Relaxed structures from a DFT study of Br on Te's site in free-standing monolayer GaTe

They can include metastable forms and reference structures, such as a clean host or a free molecule. Learned potentials proposed many of the starting structures, and made any amorphous part.

A slab (BrGa72Te71, charge +2, net moment 1 μB), relaxed in r2SCAN+rVV10:
144
Lattice="24.3866 0 0 -12.1933 21.1194 0 0 0 21" pbc="T T F"
Te 0 2.345 7.981
Te 4.089 2.34 7.995
Te 20.298 2.34 7.995
Te 8.131 2.351 8.038
Te 12.194 2.353 8.041
Te 16.257 2.351 8.038
Te -2.038 5.89 7.994
Te 2.039 5.891 7.993
Te 6.097 5.867 8.045
Te 18.29 5.867 8.045
Te -4.069 9.386 8.039
Te 0 9.392 8.03
Te 4.069 9.386 8.039
Te -6.101 12.904 8.041
Te 6.101 12.904 8.041
Te -8.132 16.422 8.039
Te 8.132 16.422 8.039
Te 12.194 16.426 8.049
Te -10.144 19.928 7.994
Te -6.092 19.943 8.031
Te 6.092 19.943 8.031
Te 10.144 19.928 7.994
Te 10.158 5.86 8.064
Te 14.229 5.86 8.064
Te 8.121 9.386 8.067
Te 12.194 9.386 8.101
Te 16.266 9.386 8.066
Te -2.04 12.898 8.063
Te 2.041 12.899 8.062
Te 10.157 12.913 8.068
Te 14.23 12.913 8.068
Te -4.075 16.421 8.064
Te 0 16.425 8.103
Te 4.076 16.421 8.063
Te -2.034 19.957 8.066
Te 2.035 19.956 8.066
Ga 2.043 3.526 9.178
Ga 22.345 3.526 9.179
Ga 12.194 21.105 9.181
Ga 4.066 -0.001 9.268
Ga 8.116 0.012 9.304
Ga 12.194 0.018 9.312
Ga 16.271 0.012 9.304
Ga 20.321 -0.002 9.268
Ga 6.1 3.52 9.297
Ga 10.161 3.51 9.316
Ga 14.226 3.51 9.316
Ga 18.287 3.52 9.297
Ga -4.065 7.042 9.297
Ga 0.001 7.042 9.267
Ga 4.066 7.043 9.297
Ga 8.125 7.036 9.313
Ga 12.194 7.021 9.316
Ga 16.262 7.036 9.313
Ga -2.035 10.544 9.304
Ga 2.036 10.544 9.304
Ga -6.087 10.566 9.317
Ga 6.087 10.566 9.317
Ga 10.147 10.568 9.316
Ga 14.241 10.568 9.316
Ga -8.118 14.085 9.317
Ga -4.078 14.07 9.313
Ga 0.001 14.055 9.305
Ga 4.079 14.07 9.313
Ga 8.118 14.085 9.317
Ga 12.194 14.085 9.314
Ga -10.158 17.598 9.299
Ga -6.112 17.604 9.305
Ga -2.052 17.609 9.305
Ga 2.053 17.609 9.305
Ga 6.112 17.603 9.305
Ga 10.158 17.597 9.299
Ga 2.183 3.608 11.599
Ga 22.203 3.608 11.598
Ga 12.193 20.944 11.602
Ga 4.065 -0.002 11.692
Ga 8.112 0.013 11.732
Ga 12.194 0.018 11.742
Ga 16.275 0.012 11.732
Ga 6.097 3.524 11.728
Ga 10.158 3.51 11.743
Ga 14.229 3.51 11.743
Ga 18.29 3.524 11.728
Ga 0.001 7.043 11.691
Ga 4.068 7.038 11.728
Ga 8.124 7.036 11.743
Ga 16.263 7.036 11.744
Ga 20.319 7.038 11.728
Ga -2.034 10.54 11.732
Ga 2.035 10.541 11.732
Ga -6.085 10.563 11.744
Ga 6.085 10.563 11.743
Ga -8.119 14.088 11.744
Ga -4.078 14.07 11.742
Ga 0.001 14.054 11.743
Ga 4.079 14.07 11.742
Ga 8.12 14.088 11.744
Ga 12.194 14.086 11.745
Ga -6.114 17.606 11.732
Ga -2.052 17.609 11.744
Ga 2.054 17.609 11.744
Ga 6.114 17.606 11.732
Ga 10.163 17.597 11.73
Ga 14.224 17.598 11.729
Ga 8.128 21.117 11.692
Ga 12.194 7.02 11.751
Ga 10.146 10.568 11.751
Ga 14.242 10.568 11.751
Br -0.001 2.349 12.557
Te 0 16.425 12.947
Te 4.028 2.338 12.98
Te 8.112 2.348 13.007
Te 16.275 2.348 13.007
Te 20.359 2.338 12.98
Te 12.193 2.35 13.017
Te -2.005 5.84 12.98
Te 2.006 5.84 12.981
Te 6.086 5.86 12.998
Te 10.154 5.858 12.999
Te 14.233 5.858 12.999
Te 18.302 5.86 12.998
Te -4.056 9.371 13.007
Te 0 9.363 12.988
Te 4.057 9.371 13.007
Te 8.118 9.384 12.996
Te 12.194 9.385 12.966
Te 16.269 9.384 12.997
Te -6.098 12.905 13.019
Te -2.038 12.891 12.985
Te 2.039 12.892 12.986
Te 6.099 12.905 13.019
Te 10.158 12.917 12.996
Te 14.23 12.917 12.997
Te -8.137 16.44 13.008
Te -4.08 16.427 12.984
Te 4.08 16.427 12.985
Te 8.138 16.44 13.009
Te 12.193 16.439 12.998
Te -10.171 19.982 12.983
Te -6.117 19.957 12.987
Te -2.041 19.958 12.981
Te 2.042 19.958 12.982
Te 6.117 19.957 12.988
Te 10.171 19.982 12.983

A slab (BrGa72Te71, charge +1), relaxed in r2SCAN+rVV10:
144
Lattice="24.3866 0 0 -12.1933 21.1194 0 0 0 21" pbc="T T F"
Te 0.001 2.345 7.987
Te 4.093 2.338 8.001
Te 8.137 2.346 8.049
Te 16.25 2.347 8.049
Te 20.294 2.339 7.999
Te -2.039 5.893 7.999
Te 2.04 5.893 8
Te 6.104 5.869 8.05
Te 0 9.402 8.034
Te -2.033 12.909 8.05
Te 2.034 12.909 8.05
Te -4.062 16.422 8.05
Te 4.062 16.422 8.049
Te 8.126 16.418 8.049
Te 12.194 16.417 8.049
Te -10.142 19.925 8
Te -6.083 19.938 8.033
Te -2.028 19.944 8.049
Te 2.029 19.944 8.049
Te 6.083 19.938 8.034
Te 10.141 19.925 7.999
Te 12.194 2.347 8.055
Te 10.164 5.867 8.056
Te 14.223 5.867 8.056
Te 18.283 5.869 8.051
Te -4.069 9.391 8.05
Te 4.07 9.391 8.05
Te 8.132 9.387 8.056
Te 12.194 9.386 8.06
Te 16.255 9.388 8.056
Te -6.097 12.905 8.056
Te 6.098 12.904 8.056
Te 10.161 12.902 8.056
Te 14.226 12.903 8.057
Te -8.127 16.42 8.051
Te 0 16.425 8.051
Ga 2.047 3.527 9.178
Ga 22.34 3.526 9.176
Ga 12.191 21.101 9.183
Ga 12.193 -0.001 9.315
Ga 16.25 -0.002 9.307
Ga 6.108 3.521 9.298
Ga 10.167 3.523 9.318
Ga 14.221 3.523 9.318
Ga 18.279 3.521 9.299
Ga 4.072 7.045 9.298
Ga 8.138 7.044 9.317
Ga 12.194 7.042 9.322
Ga 16.248 7.045 9.317
Ga 20.316 7.046 9.297
Ga 0 7.054 9.267
Ga -2.035 10.566 9.307
Ga 2.036 10.565 9.307
Ga 6.103 10.561 9.319
Ga 10.164 10.558 9.322
Ga 14.224 10.559 9.322
Ga 18.284 10.561 9.319
Ga -4.065 14.078 9.316
Ga 0 14.08 9.313
Ga 4.065 14.078 9.316
Ga 8.13 14.073 9.318
Ga 12.194 14.07 9.317
Ga 16.257 14.074 9.318
Ga -6.092 17.594 9.306
Ga -2.031 17.597 9.313
Ga 2.031 17.597 9.313
Ga 6.092 17.593 9.306
Ga 10.159 17.588 9.298
Ga 14.227 17.59 9.3
Ga -8.118 21.109 9.267
Ga -4.057 21.116 9.306
Ga 8.117 21.112 9.267
Ga 2.192 3.61 11.599
Ga 22.19 3.613 11.596
Ga 12.196 20.951 11.603
Ga 8.133 -0.002 11.732
Ga 12.194 -0.001 11.742
Ga 6.109 3.527 11.728
Ga 10.164 3.523 11.745
Ga 14.224 3.523 11.745
Ga 18.279 3.526 11.729
Ga 4.077 7.041 11.728
Ga 8.138 7.044 11.744
Ga 12.194 7.041 11.75
Ga 16.249 7.044 11.744
Ga 20.312 7.043 11.727
Ga 0.001 7.051 11.692
Ga -2.033 10.562 11.734
Ga 2.033 10.562 11.734
Ga 6.101 10.558 11.746
Ga 18.286 10.558 11.746
Ga -4.064 14.078 11.743
Ga 0 14.079 11.74
Ga 4.065 14.078 11.743
Ga 8.131 14.077 11.746
Ga 12.194 14.072 11.744
Ga 16.256 14.077 11.746
Ga -6.094 17.596 11.733
Ga -2.031 17.598 11.74
Ga 2.032 17.598 11.74
Ga 6.095 17.596 11.733
Ga 10.165 17.591 11.728
Ga 14.222 17.591 11.73
Ga -8.114 21.114 11.692
Ga 4.061 21.117 11.733
Ga 8.119 21.114 11.692
Ga 10.163 10.559 11.75
Ga 14.225 10.559 11.75
Br 0.001 2.342 12.551
Te 4.035 2.337 12.976
Te 8.12 2.343 12.999
Te 12.194 2.344 13.007
Te 16.268 2.343 12.999
Te 20.353 2.336 12.977
Te -2.006 5.843 12.977
Te 2.007 5.843 12.977
Te 6.093 5.863 12.997
Te 10.16 5.865 13.011
Te 14.227 5.865 13.012
Te 18.295 5.863 12.996
Te -4.056 9.376 12.999
Te 0 9.37 12.986
Te 4.057 9.376 12.999
Te 8.128 9.385 13.012
Te 12.194 9.386 13.013
Te 16.259 9.385 13.012
Te -6.095 12.906 13.008
Te -2.031 12.901 13.002
Te 2.031 12.901 13.002
Te 6.096 12.906 13.008
Te 10.162 12.908 13.011
Te 14.226 12.909 13.011
Te -8.133 16.438 12.999
Te -4.067 16.428 13.002
Te 0 16.425 13.003
Te 4.067 16.428 13.002
Te 8.134 16.438 12.998
Te 12.193 16.433 12.998
Te -2.035 19.946 13.002
Te 2.036 19.946 13.002
Te -10.167 19.981 12.975
Te -6.108 19.953 12.986
Te 6.11 19.953 12.984
Te 10.168 19.98 12.974

A slab (BrGa72Te71, net moment 1 μB), relaxed in r2SCAN+rVV10:
144
Lattice="24.3866 0 0 -12.1933 21.1194 0 0 0 21" pbc="T T F"
Te 4.09 2.339 7.988
Te 20.296 2.34 7.987
Te -2.037 5.894 7.989
Te 2.038 5.894 7.989
Te 6.097 5.868 8.05
Te 0 9.388 8.049
Te 12.194 16.426 8.05
Te -10.144 19.929 7.99
Te -6.094 19.944 8.047
Te 6.094 19.944 8.048
Te 10.144 19.929 7.991
Te 0 2.349 8.055
Te 8.133 2.347 8.059
Te 12.193 2.349 8.052
Te 16.253 2.347 8.059
Te 10.164 5.867 8.053
Te 14.223 5.867 8.053
Te 18.289 5.868 8.05
Te -4.067 9.39 8.061
Te 4.067 9.39 8.061
Te 8.131 9.389 8.053
Te 12.193 9.387 8.061
Te 16.256 9.389 8.053
Te -6.099 12.905 8.053
Te -2.031 12.907 8.055
Te 2.032 12.907 8.055
Te 6.099 12.905 8.054
Te 10.16 12.904 8.055
Te 14.227 12.905 8.054
Te -8.128 16.422 8.06
Te -4.062 16.424 8.054
Te 0 16.425 8.061
Te 4.063 16.424 8.054
Te 8.128 16.421 8.06
Te -2.031 19.944 8.054
Te 2.031 19.944 8.054
Ga 2.07 3.543 9.213
Ga 22.316 3.543 9.215
Ga 12.193 21.081 9.216
Ga 4.056 0.005 9.285
Ga 12.194 0.003 9.318
Ga 20.331 0.006 9.286
Ga 6.091 3.519 9.299
Ga 10.167 3.524 9.317
Ga 14.22 3.524 9.317
Ga 18.296 3.518 9.299
Ga -4.059 7.036 9.299
Ga 0 7.03 9.29
Ga 4.06 7.036 9.3
Ga 8.133 7.042 9.315
Ga 12.194 7.04 9.317
Ga 16.254 7.042 9.315
Ga -2.03 10.561 9.314
Ga 2.03 10.562 9.313
Ga 6.103 10.562 9.319
Ga 10.161 10.56 9.318
Ga 14.226 10.56 9.318
Ga 18.283 10.562 9.319
Ga -4.066 14.076 9.319
Ga 0 14.077 9.318
Ga 4.067 14.077 9.319
Ga 8.13 14.073 9.319
Ga 12.193 14.077 9.317
Ga 16.258 14.073 9.318
Ga -10.162 17.605 9.303
Ga -6.093 17.598 9.31
Ga -2.033 17.599 9.317
Ga 2.034 17.599 9.317
Ga 6.094 17.598 9.312
Ga 10.163 17.604 9.302
Ga -4.063 21.116 9.31
Ga 4.063 21.116 9.311
Ga 2.19 3.605 11.637
Ga 22.197 3.607 11.638
Ga 12.196 20.942 11.638
Ga 4.058 0.006 11.721
Ga 12.194 0.001 11.748
Ga 20.33 0.006 11.722
Ga 6.095 3.514 11.73
Ga 10.167 3.52 11.744
Ga 14.22 3.52 11.745
Ga 18.292 3.515 11.73
Ga -4.059 7.036 11.73
Ga 0 7.026 11.726
Ga 4.059 7.035 11.73
Ga 8.129 7.04 11.744
Ga 12.194 7.038 11.744
Ga 16.257 7.04 11.745
Ga -6.1 10.563 11.746
Ga -2.028 10.558 11.74
Ga 2.029 10.559 11.739
Ga 6.1 10.563 11.746
Ga 10.16 10.56 11.745
Ga 14.227 10.56 11.745
Ga -8.127 14.074 11.745
Ga -4.065 14.078 11.749
Ga 0 14.075 11.745
Ga 4.065 14.078 11.749
Ga 8.127 14.074 11.746
Ga 12.194 14.08 11.746
Ga -10.159 17.606 11.734
Ga -6.094 17.6 11.736
Ga -2.034 17.6 11.744
Ga 2.035 17.6 11.744
Ga 6.094 17.6 11.738
Ga 10.159 17.606 11.733
Ga -4.064 21.116 11.736
Ga 4.065 21.116 11.737
Br 0.004 2.346 12.557
Te 8.125 2.345 12.99
Te 12.193 2.349 13.012
Te 16.262 2.345 12.99
Te 4.049 2.352 13.008
Te 20.338 2.353 13.009
Te -2.03 5.846 13.008
Te 2.03 5.843 13.007
Te 6.085 5.858 12.99
Te 10.163 5.866 13.005
Te 14.224 5.866 13.006
Te 18.303 5.858 12.989
Te -4.061 9.38 12.991
Te 0.001 9.374 12.994
Te 4.061 9.379 12.991
Te 8.13 9.388 13.007
Te 12.193 9.386 13
Te 16.257 9.388 13.007
Te -6.099 12.905 13.013
Te -2.029 12.899 13.007
Te 2.029 12.899 13.007
Te 6.099 12.905 13.013
Te 10.16 12.905 13.007
Te 14.227 12.905 13.007
Te -8.129 16.43 12.992
Te -4.068 16.431 13.006
Te 0 16.425 12.999
Te 4.068 16.431 13.006
Te 8.131 16.431 12.992
Te 12.193 16.442 12.992
Te -6.103 19.95 12.991
Te -2.038 19.946 13.005
Te 2.039 19.947 13.005
Te -10.174 19.961 13.007
Te 6.105 19.95 12.991
Te 10.177 19.961 13.005

A slab (BrGa72Te71, net moment 1 μB), relaxed in r2SCAN+rVV10:
144
Lattice="24.3866 0 0 -12.1933 21.1194 0 0 0 21" pbc="T T F"
Te 4.137 2.311 7.946
Te 2.037 5.948 7.945
Te 8.156 2.349 8.063
Te 12.21 2.346 8.071
Te 16.269 2.346 8.085
Te 20.336 2.344 8.107
Te 0.064 2.384 8.077
Te -2.028 5.853 8.116
Te 6.105 5.872 8.053
Te 10.176 5.873 8.064
Te 14.238 5.87 8.088
Te 18.3 5.87 8.102
Te -4.061 9.377 8.11
Te -0.005 9.388 8.084
Te 4.079 9.409 8.063
Te 8.141 9.396 8.064
Te 12.206 9.394 8.084
Te 16.267 9.389 8.101
Te -6.097 12.907 8.111
Te -2.037 12.906 8.094
Te 2.03 12.91 8.08
Te 6.104 12.921 8.071
Te 10.17 12.915 8.087
Te 14.232 12.913 8.1
Te -8.135 16.435 8.11
Te -4.067 16.422 8.093
Te -0.004 16.424 8.087
Te 4.063 16.427 8.084
Te 8.134 16.437 8.085
Te 12.201 16.434 8.102
Te -6.098 19.941 8.084
Te -2.03 19.942 8.08
Te 2.032 19.945 8.084
Te 6.095 19.945 8.092
Te -10.17 19.958 8.117
Te 10.165 19.96 8.107
Ga 2.184 3.608 9.249
Ga 4.077 0.039 9.325
Ga 8.131 0.007 9.33
Ga 12.192 0.004 9.339
Ga 16.253 0.001 9.346
Ga 0.002 0.062 9.327
Ga -1.979 3.491 9.327
Ga 6.096 3.51 9.291
Ga 10.178 3.526 9.328
Ga 14.232 3.52 9.34
Ga 0.039 7.031 9.324
Ga 4.055 7.044 9.291
Ga 8.136 7.045 9.316
Ga 12.198 7.044 9.337
Ga 2.039 10.559 9.33
Ga 6.11 10.572 9.327
Ga 10.167 10.562 9.337
Ga 0 14.078 9.347
Ga 4.067 14.077 9.338
Ga 8.132 14.085 9.34
Ga -2.034 17.6 9.347
Ga 2.03 17.598 9.343
Ga 6.094 17.595 9.345
Ga 18.292 3.522 9.354
Ga -4.057 7.033 9.372
Ga 16.263 7.042 9.357
Ga -6.091 10.557 9.367
Ga -2.025 10.562 9.356
Ga 14.231 10.563 9.355
Ga -8.128 14.086 9.367
Ga -4.061 14.082 9.361
Ga 12.197 14.084 9.356
Ga -10.163 17.61 9.372
Ga -6.091 17.605 9.356
Ga 10.164 17.601 9.354
Ga 8.12 21.115 9.357
Ga 2.078 3.543 11.687
Ga 6.081 3.517 11.722
Ga 4.052 7.026 11.723
Ga 8.135 7.044 11.742
Ga 8.125 0.012 11.757
Ga 12.184 0.004 11.766
Ga 4.068 0.057 11.756
Ga 10.169 3.523 11.753
Ga 14.215 3.519 11.767
Ga 18.252 3.517 11.78
Ga 22.232 3.509 11.754
Ga -4.053 7.016 11.799
Ga 0.051 7.014 11.755
Ga 12.194 7.043 11.764
Ga 16.26 7.041 11.783
Ga -6.089 10.553 11.793
Ga -2.022 10.552 11.782
Ga 2.041 10.55 11.756
Ga 6.103 10.565 11.753
Ga 10.164 10.559 11.764
Ga 14.23 10.562 11.781
Ga -8.132 14.09 11.793
Ga -4.06 14.082 11.787
Ga 0 14.074 11.773
Ga 4.063 14.07 11.765
Ga 8.123 14.071 11.766
Ga 12.195 14.081 11.783
Ga -10.176 17.622 11.799
Ga -6.098 17.612 11.782
Ga -2.037 17.602 11.774
Ga 2.024 17.595 11.77
Ga 6.084 17.586 11.772
Ga 10.14 17.569 11.78
Ga 12.123 21.018 11.754
Ga 4.046 21.116 11.772
Ga 8.096 21.101 11.783
Br -0.363 2.138 13.001
Te 12.191 2.349 13.028
Te 16.233 2.34 13.038
Te 4.078 2.377 13.034
Te 8.127 2.364 12.995
Te -1.985 5.821 13.032
Te 2.064 5.859 13.032
Te 6.095 5.866 12.974
Te 10.16 5.871 13.014
Te 14.222 5.865 13.029
Te 18.288 5.858 13.049
Te -4.05 9.37 13.048
Te 0.014 9.364 13.018
Te 4.078 9.376 12.995
Te 8.132 9.384 13.014
Te 12.193 9.387 13.029
Te 16.259 9.385 13.046
Te -6.094 12.908 13.045
Te -2.028 12.901 13.041
Te 2.033 12.894 13.023
Te 6.097 12.903 13.027
Te 10.158 12.905 13.028
Te 14.225 12.908 13.046
Te -8.136 16.448 13.049
Te -4.067 16.433 13.042
Te -0.005 16.423 13.03
Te 4.054 16.415 13.028
Te 8.111 16.408 13.037
Te 12.185 16.43 13.049
Te 2.017 19.943 13.029
Te 6.069 19.931 13.038
Te -10.176 20.01 13.033
Te -6.108 19.969 13.019
Te -2.043 19.953 13.024
Te 20.268 2.329 13.055
Te 10.118 19.91 13.055

A slab (BrGa72Te71, net moment 1 μB), relaxed in r2SCAN+rVV10:
144
Lattice="24.3866 0 0 -12.1933 21.1194 0 0 0 21" pbc="T T F"
Te -10.13 19.914 7.94
Te 10.13 19.914 7.94
Te 4.075 2.339 8.029
Te 20.312 2.339 8.029
Te 0 2.367 7.974
Te -2.038 5.895 8.007
Te 2.038 5.895 8.007
Te 0 9.405 8.042
Te 8.129 2.343 8.062
Te 12.193 2.343 8.071
Te 16.257 2.343 8.062
Te 6.101 5.866 8.057
Te 10.163 5.862 8.069
Te 14.224 5.862 8.069
Te 18.286 5.866 8.057
Te -4.07 9.393 8.054
Te 4.07 9.393 8.054
Te 8.133 9.385 8.069
Te 12.193 9.383 8.076
Te 16.253 9.385 8.069
Te -6.101 12.905 8.068
Te -2.036 12.913 8.06
Te 2.036 12.913 8.059
Te 6.101 12.906 8.068
Te 10.164 12.904 8.079
Te 14.222 12.904 8.08
Te -8.147 16.421 8.094
Te -4.069 16.425 8.066
Te 0 16.427 8.062
Te 4.069 16.425 8.066
Te 8.146 16.421 8.094
Te 12.193 16.425 8.104
Te -6.09 19.935 8.06
Te -2.03 19.943 8.06
Te 2.031 19.943 8.06
Te 6.09 19.935 8.06
Ga -2.023 3.532 9.211
Ga 2.023 3.532 9.211
Ga 12.193 21.09 9.187
Ga 6.093 3.516 9.31
Ga 10.159 3.516 9.327
Ga 14.228 3.516 9.327
Ga 18.294 3.516 9.31
Ga -4.066 7.045 9.302
Ga 4.066 7.045 9.302
Ga 8.131 7.039 9.324
Ga 12.193 7.036 9.331
Ga 16.255 7.039 9.324
Ga 0 7.051 9.276
Ga -2.036 10.567 9.31
Ga 2.036 10.567 9.31
Ga 6.1 10.561 9.323
Ga 10.163 10.559 9.335
Ga 14.224 10.559 9.335
Ga 18.287 10.561 9.324
Ga -4.07 14.081 9.326
Ga 0 14.081 9.319
Ga 4.07 14.081 9.325
Ga 8.131 14.075 9.339
Ga 12.193 14.075 9.348
Ga 16.256 14.075 9.339
Ga -6.106 17.589 9.329
Ga -2.035 17.597 9.322
Ga 2.035 17.597 9.322
Ga 6.106 17.589 9.329
Ga -8.158 21.094 9.273
Ga -4.064 21.113 9.319
Ga 0 21.112 9.324
Ga 4.064 21.112 9.319
Ga 8.158 21.094 9.274
Ga -10.186 17.65 9.351
Ga 10.186 17.65 9.351
Ga 12.193 20.06 11.367
Ga 2.083 3.592 11.634
Ga 22.304 3.592 11.634
Ga 6.074 3.515 11.738
Ga 18.313 3.515 11.738
Ga -4.064 7.039 11.73
Ga 4.064 7.039 11.73
Ga 8.128 7.034 11.75
Ga 0 7.055 11.703
Ga -6.093 10.551 11.749
Ga -2.035 10.564 11.736
Ga 2.035 10.564 11.735
Ga 6.093 10.551 11.749
Ga 0 14.08 11.745
Ga -2.033 17.597 11.748
Ga 2.033 17.597 11.748
Ga -8.17 21.09 11.703
Ga -4.069 21.11 11.743
Ga 4.069 21.11 11.743
Ga 8.17 21.09 11.703
Ga 10.152 3.514 11.754
Ga 14.235 3.514 11.754
Ga 12.193 7.032 11.757
Ga 16.258 7.034 11.75
Ga 10.161 10.555 11.762
Ga 14.225 10.555 11.762
Ga -8.121 14.062 11.764
Ga -4.068 14.08 11.753
Ga 4.068 14.08 11.752
Ga 8.121 14.062 11.764
Ga 12.193 14.072 11.773
Ga -10.148 17.612 11.787
Ga -6.102 17.59 11.755
Ga 6.102 17.59 11.755
Ga 10.148 17.612 11.786
Ga 0 21.111 11.75
Br 0 2.449 12.578
Te 3.998 2.334 12.961
Te 8.104 2.341 13.003
Te 12.193 2.341 13.008
Te 16.282 2.341 13.003
Te 20.388 2.334 12.961
Te -2.012 5.863 12.981
Te 2.012 5.863 12.981
Te 6.083 5.859 12.998
Te 10.156 5.859 13.014
Te 14.23 5.859 13.014
Te 18.303 5.859 12.998
Te -4.054 9.374 12.999
Te 0 9.383 12.985
Te 4.054 9.374 12.999
Te 8.123 9.377 13.013
Te 12.193 9.375 13.019
Te 16.264 9.377 13.013
Te -6.086 12.887 13.018
Te -2.031 12.903 13.004
Te 2.031 12.903 13.004
Te 6.086 12.887 13.018
Te 10.157 12.895 13.028
Te 14.229 12.895 13.028
Te -8.103 16.393 13.028
Te -4.061 16.427 13.012
Te 0 16.425 13.006
Te 4.061 16.427 13.012
Te 8.104 16.393 13.028
Te 12.193 16.424 13.02
Te -2.036 19.944 13.009
Te 2.036 19.944 13.009
Te -6.118 19.957 12.984
Te 6.118 19.957 12.984
Te -10.142 19.959 13.06
Te 10.142 19.959 13.06

A slab (BrGa72Te71, charge +1), relaxed in HSE06:
144
Lattice="24.5458 0 0 -12.2729 21.2573 0 0 0 21" pbc="T T F"
Te 0 2.361 7.987
Te 4.119 2.355 7.997
Te 8.189 2.363 8.042
Te 12.273 2.363 8.048
Te 16.357 2.363 8.043
Te 20.427 2.355 7.996
Te -2.053 5.932 7.998
Te 2.053 5.932 7.998
Te 6.144 5.909 8.042
Te 10.23 5.906 8.048
Te 14.316 5.906 8.048
Te 18.402 5.909 8.043
Te 8.185 9.449 8.048
Te 16.361 9.449 8.048
Te -4.095 9.453 8.043
Te 0 9.461 8.03
Te 4.096 9.453 8.043
Te -6.137 12.99 8.048
Te -2.047 12.993 8.042
Te 2.047 12.993 8.042
Te 6.138 12.99 8.048
Te 10.227 12.988 8.048
Te 14.319 12.988 8.048
Te -8.18 16.527 8.043
Te -4.089 16.53 8.042
Te 0 16.533 8.043
Te 4.089 16.531 8.042
Te 8.18 16.527 8.043
Te 12.273 16.525 8.043
Te -10.208 20.055 7.997
Te -6.124 20.069 8.028
Te -2.042 20.075 8.041
Te 2.042 20.075 8.041
Te 6.125 20.069 8.029
Te 10.208 20.056 7.998
Te 12.273 9.448 8.051
Ga 2.061 3.551 9.168
Ga 22.484 3.551 9.167
Ga 12.273 21.238 9.171
Ga 8.189 -0.001 9.291
Ga 12.273 0 9.299
Ga 16.357 -0.001 9.292
Ga 6.149 3.547 9.285
Ga 10.233 3.547 9.302
Ga 14.313 3.547 9.302
Ga 18.398 3.547 9.285
Ga 0 7.098 9.257
Ga 4.101 7.094 9.285
Ga 8.192 7.091 9.301
Ga 12.273 7.088 9.305
Ga 16.354 7.091 9.301
Ga 20.445 7.094 9.286
Ga -2.048 10.635 9.292
Ga 2.048 10.635 9.292
Ga 6.143 10.631 9.302
Ga 10.23 10.627 9.305
Ga 14.316 10.627 9.305
Ga 18.403 10.631 9.303
Ga -4.091 14.171 9.3
Ga 0 14.173 9.297
Ga 4.091 14.171 9.299
Ga 8.183 14.165 9.302
Ga 12.273 14.161 9.301
Ga 16.363 14.165 9.303
Ga -6.132 17.708 9.292
Ga -2.044 17.713 9.297
Ga 2.044 17.713 9.297
Ga 6.132 17.708 9.292
Ga 10.225 17.701 9.287
Ga 14.321 17.702 9.286
Ga -8.171 21.25 9.256
Ga 8.171 21.251 9.256
Ga 2.211 3.637 11.614
Ga 22.332 3.639 11.613
Ga 12.273 21.074 11.617
Ga 8.186 -0.001 11.743
Ga 16.36 -0.001 11.743
Ga 6.15 3.552 11.74
Ga 18.396 3.552 11.74
Ga 0 7.098 11.708
Ga 4.105 7.092 11.741
Ga 20.44 7.092 11.741
Ga -2.047 10.632 11.744
Ga 2.047 10.632 11.744
Ga 0 14.172 11.749
Ga -6.134 17.711 11.744
Ga -2.045 17.714 11.749
Ga 2.045 17.714 11.749
Ga 6.134 17.711 11.744
Ga 10.229 17.7 11.742
Ga 14.317 17.7 11.741
Ga -8.171 21.25 11.706
Ga 8.172 21.25 11.707
Ga 12.273 0 11.751
Ga 10.23 3.547 11.754
Ga 14.316 3.547 11.755
Ga 8.192 7.091 11.753
Ga 12.273 7.088 11.757
Ga 16.354 7.091 11.754
Ga 6.142 10.628 11.755
Ga 10.229 10.628 11.757
Ga 14.317 10.628 11.758
Ga 18.404 10.628 11.755
Ga -4.091 14.171 11.752
Ga 4.091 14.171 11.751
Ga 8.185 14.167 11.755
Ga 12.273 14.161 11.754
Ga 16.361 14.167 11.755
Br 0.001 2.36 12.557
Te 4.065 2.352 12.983
Te 8.173 2.359 13.002
Te 12.273 2.361 13.008
Te 16.373 2.36 13.002
Te 20.481 2.352 12.984
Te -2.024 5.887 12.984
Te 2.024 5.886 12.984
Te 6.134 5.903 13.001
Te 10.227 5.904 13.012
Te 14.319 5.904 13.012
Te 18.412 5.903 13.001
Te -4.085 9.441 13.002
Te 0 9.434 12.99
Te 4.085 9.441 13.002
Te 8.182 9.447 13.012
Te 12.273 9.448 13.013
Te 16.364 9.447 13.012
Te -6.136 12.991 13.008
Te -2.044 12.987 13.004
Te 2.044 12.987 13.003
Te 6.136 12.991 13.008
Te 10.228 12.991 13.012
Te 14.318 12.991 13.012
Te -8.185 16.542 13.002
Te -4.093 16.536 13.003
Te 0 16.533 13.003
Te 4.093 16.536 13.003
Te 8.185 16.542 13.002
Te 12.273 16.536 13.001
Te -10.232 20.104 12.983
Te -6.148 20.083 12.989
Te -2.049 20.077 13.003
Te 2.049 20.077 13.003
Te 6.148 20.083 12.989
Te 10.233 20.104 12.983
